Relaxed structures: R-3c Ni3C(01-12) on P63mc AlN(10-10)

2 cells of Ni3C(01-12) on 3 of AlN(10-10), with [01-1-1] along [0001]; the film is strained by +2.3% and −0.6% in the plane and −0.4% along its normal. The learned potential PET-MAD placed the film on the substrate, for up to three pairs of terminations. DFT then relaxed up to 6 Å on each side of the interface, with the rest of the substrate held and the rest of the film rigid, and the same atoms of each slab alone.

The interface (42 Al, 16 C, 42 N and 48 Ni atoms), relaxed in r2SCAN+rVV10:
148
Lattice="0 4.9718 0 -9.3047 0 0 0 0 44.8" pbc="T T F"
N -6.205 3.088 7.181
N -3.103 3.088 7.181
N -0.002 3.088 7.181
Al -6.206 4.838 7.377
Al -3.104 4.838 7.377
Al -0.003 4.838 7.377
Al -7.755 2.504 7.947
Al -4.653 2.504 7.947
Al -1.552 2.504 7.947
N -7.756 0.605 8.01
N -4.655 0.605 8.01
N -1.553 0.605 8.01
N -7.755 3.065 9.82
N -4.654 3.065 9.82
N -1.552 3.065 9.82
Al -7.755 4.949 9.856
Al -4.654 4.949 9.856
Al -1.552 4.949 9.856
N -6.205 0.586 10.706
N -3.103 0.586 10.706
N -0.002 0.586 10.706
Al -6.204 2.49 10.702
Al -3.103 2.49 10.702
Al -0.001 2.49 10.702
N -6.203 3.066 12.501
N -3.102 3.066 12.501
N 0 3.066 12.501
Al -6.203 4.963 12.501
Al -3.102 4.963 12.501
Al 0 4.963 12.501
N -7.754 0.58 13.396
N -4.652 0.58 13.396
N -1.551 0.58 13.396
Al -7.754 2.478 13.396
Al -4.652 2.478 13.396
Al -1.551 2.478 13.396
N -7.754 3.066 15.187
N -4.652 3.066 15.187
N -1.551 3.066 15.187
Al -7.754 4.963 15.187
Al -4.652 4.963 15.187
Al -1.551 4.963 15.187
N -6.203 0.58 16.082
N -3.102 0.58 16.082
N 0 0.58 16.082
Al -6.203 2.478 16.082
Al -3.102 2.478 16.082
Al 0 2.478 16.082
N -6.203 3.066 17.873
N -3.102 3.066 17.873
N 0 3.066 17.873
Al -6.203 4.963 17.873
Al -3.102 4.963 17.873
Al 0 4.963 17.873
N -7.754 0.58 18.768
N -4.652 0.58 18.768
N -1.551 0.58 18.768
Al -7.754 2.478 18.768
Al -4.652 2.478 18.768
Al -1.551 2.478 18.768
N -1.554 3.064 20.547
Al -7.748 0.002 20.577
N -7.733 3.071 20.571
N -4.669 3.072 20.558
Al -4.654 4.968 20.56
Al -1.554 4.962 20.562
Al -9.297 2.469 21.414
Al -3.118 2.467 21.415
N -6.186 0.594 21.463
N -3.106 0.578 21.45
N -0.011 0.58 21.454
Al -6.192 2.487 21.501
N -3.122 3.075 23.179
N -0.007 3.09 23.186
Al -6.172 0.038 23.281
Al -3.132 4.953 23.262
Al -0.005 4.971 23.282
N -6.173 3.119 23.354
N -7.752 0.651 23.989
Al -1.553 2.452 23.968
N -1.579 0.551 24.133
Al -7.814 2.49 24.092
N -4.633 0.609 24.153
Al -4.561 2.452 24.225
Ni -6.22 3.494 25.665
Ni -7.187 0.906 25.809
Ni -1.769 3.925 25.814
Ni -2.18 1.284 25.87
Ni -4.57 0.397 26.232
Ni -3.959 2.959 26.727
Ni -8.545 3.014 26.768
Ni -0.108 0.546 26.956
C -5.49 3.955 27.245
C -3.237 1.361 27.337
C -7.81 1.396 27.413
C -0.83 3.866 27.352
Ni -6.249 2.307 27.891
Ni -1.666 2.345 27.98
Ni -7.001 4.765 28.007
Ni -2.422 4.809 28.04
Ni -4.702 4.183 28.933
Ni -8.635 1.669 29.041
Ni -4.005 1.673 28.996
Ni -0.04 4.112 29.031
Ni -6.251 1.001 30.109
Ni -1.599 1.007 30.125
Ni -7.036 3.468 30.117
Ni -2.43 3.489 30.142
C -5.479 4.359 30.642
C -7.816 1.87 30.682
C -3.177 1.869 30.664
C -0.845 4.359 30.676
Ni -8.588 0.269 31.243
Ni -3.936 0.269 31.243
Ni -4.725 2.755 31.242
Ni -0.072 2.755 31.242
Ni -7.02 2.093 32.337
Ni -2.368 2.093 32.337
Ni -6.291 4.579 32.336
Ni -1.639 4.579 32.336
Ni -4.722 1.448 33.415
Ni -0.07 1.448 33.415
Ni -8.587 3.934 33.416
Ni -3.934 3.934 33.416
C -7.811 2.331 33.992
C -3.159 2.331 33.992
C -5.498 4.816 33.99
C -0.846 4.816 33.99
Ni -7.057 0.723 34.578
Ni -2.404 0.723 34.578
Ni -6.252 3.209 34.578
Ni -1.6 3.209 34.578
Ni -4.722 0.09 35.638
Ni -0.07 0.09 35.638
Ni -8.589 2.573 35.638
Ni -3.937 2.573 35.638
Ni -6.28 1.903 36.83
Ni -1.628 1.903 36.83
Ni -7.039 4.389 36.831
Ni -2.386 4.389 36.831
C -5.524 0.313 37.374
C -0.871 0.313 37.374
C -7.792 2.799 37.38
C -3.14 2.799 37.38
Ni -8.573 1.167 37.671
Ni -3.921 1.167 37.671
Ni -4.745 3.647 37.667
Ni -0.093 3.647 37.667

The strained slab of R-3c Ni3C(01-12) alone (16 C and 48 Ni atoms), relaxed in r2SCAN+rVV10:
64
Lattice="0 4.9718 0 -9.3047 0 0 0 0 25.6" pbc="T T F"
Ni -6.867 1.232 6.875
Ni -2.216 1.232 6.875
Ni -6.444 3.718 6.875
Ni -1.794 3.718 6.875
Ni -4.717 0.536 7.844
Ni -0.066 0.537 7.845
Ni -8.595 3.023 7.846
Ni -3.944 3.022 7.845
C -7.813 1.417 8.358
C -3.161 1.417 8.359
C -5.5 3.904 8.359
C -0.848 3.903 8.358
Ni -6.266 2.318 9.038
Ni -1.613 2.318 9.038
Ni -7.048 4.804 9.038
Ni -2.395 4.804 9.038
Ni -8.609 1.659 10.062
Ni -3.957 1.659 10.062
Ni -4.704 4.146 10.062
Ni -0.052 4.146 10.062
Ni -6.248 1.011 11.18
Ni -1.595 1.011 11.18
Ni -7.067 3.497 11.18
Ni -2.415 3.497 11.18
C -7.824 1.88 11.723
C -3.172 1.88 11.723
C -5.491 4.366 11.722
C -0.839 4.366 11.722
Ni -8.589 0.28 12.3
Ni -3.937 0.28 12.3
Ni -4.726 2.766 12.3
Ni -0.074 2.766 12.3
Ni -7.022 2.104 13.395
Ni -2.37 2.104 13.395
Ni -6.293 4.589 13.394
Ni -1.64 4.589 13.394
Ni -4.723 1.459 14.472
Ni -0.071 1.459 14.472
Ni -8.588 3.945 14.474
Ni -3.936 3.945 14.474
C -7.812 2.342 15.05
C -3.16 2.342 15.05
C -5.5 4.827 15.048
C -0.847 4.827 15.048
Ni -7.058 0.734 15.636
Ni -2.406 0.734 15.636
Ni -6.254 3.22 15.636
Ni -1.601 3.22 15.636
Ni -4.724 0.101 16.696
Ni -0.071 0.101 16.696
Ni -8.591 2.584 16.696
Ni -3.938 2.584 16.696
Ni -6.282 1.914 17.888
Ni -1.629 1.914 17.888
Ni -7.04 4.4 17.888
Ni -2.388 4.4 17.888
C -5.525 0.324 18.432
C -0.873 0.324 18.432
C -7.793 2.81 18.437
C -3.141 2.81 18.437
Ni -8.575 1.177 18.729
Ni -3.922 1.177 18.729
Ni -4.747 3.658 18.725
Ni -0.095 3.658 18.725

The interface (42 Al, 16 C, 42 N and 48 Ni atoms), relaxed in r2SCAN+rVV10:
148
Lattice="0 4.9718 0 -9.3047 0 0 0 0 44.8" pbc="T T F"
N -6.205 3.088 6.999
N -3.103 3.088 6.999
N -0.002 3.088 6.999
Al -6.206 4.838 7.195
Al -3.104 4.838 7.195
Al -0.003 4.838 7.195
N -7.756 0.605 7.828
N -4.655 0.605 7.828
N -1.553 0.605 7.828
Al -7.755 2.504 7.765
Al -4.653 2.504 7.765
Al -1.552 2.504 7.765
N -7.755 3.065 9.638
N -4.654 3.065 9.638
N -1.552 3.065 9.638
Al -7.755 4.949 9.674
Al -4.654 4.949 9.674
Al -1.552 4.949 9.674
N -6.205 0.586 10.524
N -3.103 0.586 10.524
N -0.002 0.586 10.524
Al -6.204 2.49 10.521
Al -3.103 2.49 10.521
Al -0.001 2.49 10.521
N -6.203 3.066 12.319
N -3.102 3.066 12.319
N 0 3.066 12.319
Al -6.203 4.963 12.319
Al -3.102 4.963 12.319
Al 0 4.963 12.319
N -7.754 0.58 13.214
N -4.652 0.58 13.214
N -1.551 0.58 13.214
Al -7.754 2.478 13.214
Al -4.652 2.478 13.214
Al -1.551 2.478 13.214
N -7.754 3.066 15.005
N -4.652 3.066 15.005
N -1.551 3.066 15.005
Al -7.754 4.963 15.005
Al -4.652 4.963 15.005
Al -1.551 4.963 15.005
N -6.203 0.58 15.9
N -3.102 0.58 15.9
N 0 0.58 15.9
Al -6.203 2.478 15.9
Al -3.102 2.478 15.9
Al 0 2.478 15.9
N -6.203 3.066 17.691
N -3.102 3.066 17.691
N 0 3.066 17.691
Al -6.203 4.963 17.691
Al -3.102 4.963 17.691
Al 0 4.963 17.691
N -7.754 0.58 18.586
N -4.652 0.58 18.586
N -1.551 0.58 18.586
Al -7.754 2.478 18.586
Al -4.652 2.478 18.586
Al -1.551 2.478 18.586
N -7.755 3.07 20.383
N -4.659 3.068 20.391
N -1.548 3.07 20.371
Al -7.753 4.97 20.383
Al -4.663 4.97 20.383
Al -1.548 4.964 20.366
N -3.096 0.584 21.238
N -6.211 0.586 21.294
N -0.005 0.585 21.259
Al -6.213 2.48 21.282
Al -3.092 2.472 21.256
Al -0.004 2.474 21.258
Al -3.093 4.964 23.028
Al -6.217 0.02 23.128
Al -0.007 0.009 23.063
N -6.226 3.103 23.102
N -3.073 3.087 23.052
N -0.014 3.097 23.053
N -4.62 0.636 23.822
N -1.567 0.613 23.867
N -7.787 0.65 23.895
Al -7.781 2.485 23.932
Al -4.635 2.472 23.858
Al -1.548 2.469 23.962
Ni -1.584 0.01 25.744
Ni -4.102 0.619 25.72
Ni -8.393 0.664 25.793
Ni -9.237 3.184 25.955
Ni -4.737 3.182 26.138
C -3.124 4.06 26.197
C -0.685 1.551 26.326
C -7.657 4.058 26.363
C -5.474 1.554 26.475
Ni -2.243 2.493 26.683
Ni -6.998 2.444 26.909
Ni -6.183 4.927 27.008
Ni -9.182 1.714 27.979
Ni -4.457 1.724 28.042
Ni -8.441 4.332 28.043
Ni -3.662 4.375 27.954
Ni -1.375 3.62 29.007
Ni -6.831 1.177 29.119
Ni -2.153 1.171 29.051
Ni -5.981 3.645 29.13
C -0.611 2.041 29.642
C -2.885 4.533 29.632
C -5.234 2.026 29.678
C -7.575 4.521 29.664
Ni -4.452 0.424 30.242
Ni -8.358 2.92 30.217
Ni -3.664 2.929 30.212
Ni -9.138 0.443 30.253
Ni -6.042 2.274 31.312
Ni -1.389 2.274 31.312
Ni -6.771 4.76 31.313
Ni -2.119 4.76 31.313
Ni -8.342 1.611 32.407
Ni -3.69 1.611 32.407
Ni -9.124 4.096 32.406
Ni -4.472 4.096 32.406
C -7.569 0.005 32.981
C -2.916 0.005 32.981
C -5.245 2.49 32.983
C -0.593 2.49 32.983
Ni -6.001 0.879 33.531
Ni -1.348 0.879 33.531
Ni -6.813 3.365 33.53
Ni -2.161 3.365 33.53
Ni -8.359 0.238 34.639
Ni -3.707 0.238 34.639
Ni -9.107 2.724 34.64
Ni -4.455 2.724 34.64
Ni -6.809 2.055 35.674
Ni -2.157 2.055 35.674
Ni -6.002 4.541 35.673
Ni -1.349 4.541 35.673
C -7.557 0.463 36.343
C -2.905 0.463 36.343
C -5.253 2.948 36.345
C -0.6 2.948 36.345
Ni -9.134 1.333 36.849
Ni -4.482 1.333 36.849
Ni -8.328 3.82 36.847
Ni -3.675 3.82 36.847
Ni -6.625 0.668 37.838
Ni -1.972 0.668 37.838
Ni -6.189 3.154 37.837
Ni -1.536 3.154 37.837

The strained slab of R-3c Ni3C(01-12) alone (16 C and 48 Ni atoms), relaxed in r2SCAN+rVV10:
64
Lattice="0 4.9718 0 -9.3047 0 0 0 0 25.6" pbc="T T F"
Ni -8.322 0.714 6.888
Ni -3.669 0.714 6.888
Ni -9.151 3.199 6.887
Ni -4.499 3.199 6.887
C -5.269 1.557 7.164
C -0.617 1.557 7.164
C -7.551 4.043 7.165
C -2.899 4.043 7.165
Ni -6.794 2.451 7.684
Ni -2.141 2.451 7.684
Ni -6.027 4.937 7.685
Ni -1.375 4.937 7.684
Ni -9.136 1.799 8.912
Ni -4.484 1.799 8.912
Ni -8.34 4.285 8.911
Ni -3.688 4.285 8.911
Ni -6.814 1.178 9.948
Ni -2.162 1.178 9.947
Ni -6.012 3.664 9.948
Ni -1.36 3.664 9.948
C -5.257 2.059 10.55
C -0.605 2.059 10.55
C -7.57 4.545 10.55
C -2.917 4.545 10.55
Ni -9.133 0.458 11.138
Ni -4.48 0.458 11.138
Ni -8.347 2.944 11.138
Ni -3.695 2.944 11.139
Ni -6.05 2.293 12.205
Ni -1.398 2.293 12.205
Ni -6.779 4.78 12.206
Ni -2.127 4.78 12.206
Ni -8.351 1.63 13.299
Ni -3.699 1.63 13.299
Ni -9.133 4.116 13.299
Ni -4.48 4.116 13.299
C -7.577 0.025 13.874
C -2.925 0.025 13.874
C -5.254 2.51 13.876
C -0.601 2.51 13.876
Ni -6.009 0.899 14.423
Ni -1.357 0.899 14.423
Ni -6.822 3.385 14.423
Ni -2.17 3.385 14.423
Ni -8.367 0.258 15.532
Ni -3.715 0.258 15.532
Ni -9.115 2.743 15.533
Ni -4.463 2.743 15.533
Ni -6.818 2.075 16.566
Ni -2.165 2.075 16.566
Ni -6.01 4.56 16.566
Ni -1.358 4.56 16.566
C -7.566 0.483 17.236
C -2.913 0.483 17.236
C -5.261 2.968 17.238
C -0.609 2.968 17.238
Ni -9.143 1.353 17.742
Ni -4.491 1.353 17.742
Ni -8.336 3.84 17.739
Ni -3.684 3.84 17.739
Ni -6.633 0.688 18.731
Ni -1.981 0.688 18.731
Ni -6.197 3.174 18.73
Ni -1.545 3.174 18.73
